Relaxed structures: P42/mnm RuO2(110) on Fm-3m InTe(100)

2 cells of RuO2(110) on 2 of InTe(100), with [1-10] along [001]; the film is strained by −0.4% and −1.9% in the plane and +0.4% along its normal. The learned potential PET-MAD placed the film on the substrate, for up to three pairs of terminations. DFT then relaxed up to 6 Å on each side of the interface, with the rest of the substrate held and the rest of the film rigid, and the same atoms of each slab alone.

The interface (8 In, 32 O, 16 Ru and 8 Te atoms), relaxed in r2SCAN+rVV10:
64
Lattice="4.3823 4.3823 0 -4.3823 4.3823 0 0 0 38.4" pbc="T T F"
Te -0.003 4.377 7.637
Te -0.003 8.76 7.637
In -2.194 6.565 7.922
In 2.188 6.565 7.922
In 0.001 4.377 10.75
In 0.001 8.759 10.75
Te -2.191 6.57 10.934
Te 2.191 6.57 10.934
In -2.159 2.212 13.863
Te -4.348 4.402 13.929
In -2.178 6.573 14.061
Te 0.047 4.415 14.178
Te -2.123 2.229 16.786
In -0.164 8.552 16.816
In 0.022 4.377 17.258
Te -2.172 6.567 17.276
O -4.196 4.543 18.823
O -2.023 2.334 18.912
O 2.097 4.268 20.017
O -0.089 6.453 20.016
Ru -0.927 1.218 20.099
O 0.401 2.579 20.074
Ru -3.138 3.43 20.099
Ru 0.16 4.516 20.088
O -1.777 4.758 20.074
Ru -2.037 6.702 20.062
O -2.034 2.322 21.319
O -4.222 4.517 21.336
O 0.189 4.545 22.041
O -2.005 6.734 22.018
O -0.064 2.102 23.24
Ru -2.008 2.349 23.246
Ru 1.282 3.443 23.245
O -2.254 4.293 23.241
Ru -0.914 5.638 23.245
Ru -4.199 4.54 23.256
O 2.622 4.788 23.255
O 0.431 6.978 23.256
O 0.184 4.541 24.491
O -2.007 6.732 24.491
O -2.008 2.349 25.186
O -4.199 4.54 25.186
Ru -0.912 1.253 26.41
O 0.436 2.601 26.427
Ru -3.103 3.445 26.41
O 2.123 4.288 26.429
Ru 0.183 4.54 26.445
O -1.755 4.792 26.427
O -0.069 6.48 26.429
Ru -2.008 6.732 26.445
O -2.006 2.352 27.627
O -4.197 4.543 27.627
O 0.185 4.54 28.386
O -2.007 6.731 28.386
Ru -2.006 2.347 29.501
Ru -4.197 4.538 29.501
O -0.076 2.085 29.643
O -2.267 4.277 29.643
O 2.639 4.801 29.638
O 0.448 6.992 29.638
Ru 1.278 3.446 29.678
Ru -0.914 5.638 29.678
O 0.182 4.544 30.788
O -2.009 6.735 30.788

The strained slab of P42/mnm RuO2(110) alone (32 O and 16 Ru atoms), relaxed in r2SCAN+rVV10:
48
Lattice="4.3823 4.3823 0 -4.3823 4.3823 0 0 0 25.6" pbc="T T F"
O -1.995 2.363 6.854
O -4.186 4.554 6.854
Ru -0.9 1.267 7.942
Ru -3.091 3.458 7.942
O 0.457 2.624 8.021
O 2.126 4.293 8.021
O -1.734 4.815 8.021
O -0.065 6.484 8.021
Ru 0.196 4.554 8.161
Ru -1.995 6.745 8.161
O -1.995 2.363 9.254
O -4.186 4.554 9.254
O 0.196 4.553 10.021
O -1.995 6.745 10.021
O -0.055 2.112 11.204
Ru -1.996 2.362 11.184
Ru 1.291 3.458 11.24
O -2.246 4.303 11.204
Ru -4.187 4.553 11.184
O 2.637 4.803 11.203
Ru -0.9 5.649 11.239
O 0.446 6.995 11.203
O 0.196 4.553 12.454
O -1.995 6.745 12.454
O -1.996 2.362 13.149
O -4.187 4.553 13.149
Ru -0.9 1.266 14.373
O 0.447 2.614 14.39
Ru -3.091 3.457 14.373
O 2.134 4.301 14.392
Ru 0.195 4.553 14.408
O -1.744 4.805 14.39
O -0.057 6.492 14.392
Ru -1.996 6.744 14.408
O -1.995 2.364 15.589
O -4.186 4.556 15.589
O 0.196 4.553 16.349
O -1.995 6.744 16.349
Ru -1.994 2.36 17.464
Ru -4.185 4.551 17.464
O -0.064 2.098 17.606
Ru 1.289 3.459 17.641
O -2.255 4.289 17.606
O 2.651 4.813 17.601
Ru -0.902 5.65 17.641
O 0.459 7.004 17.601
O 0.193 4.557 18.751
O -1.998 6.748 18.751
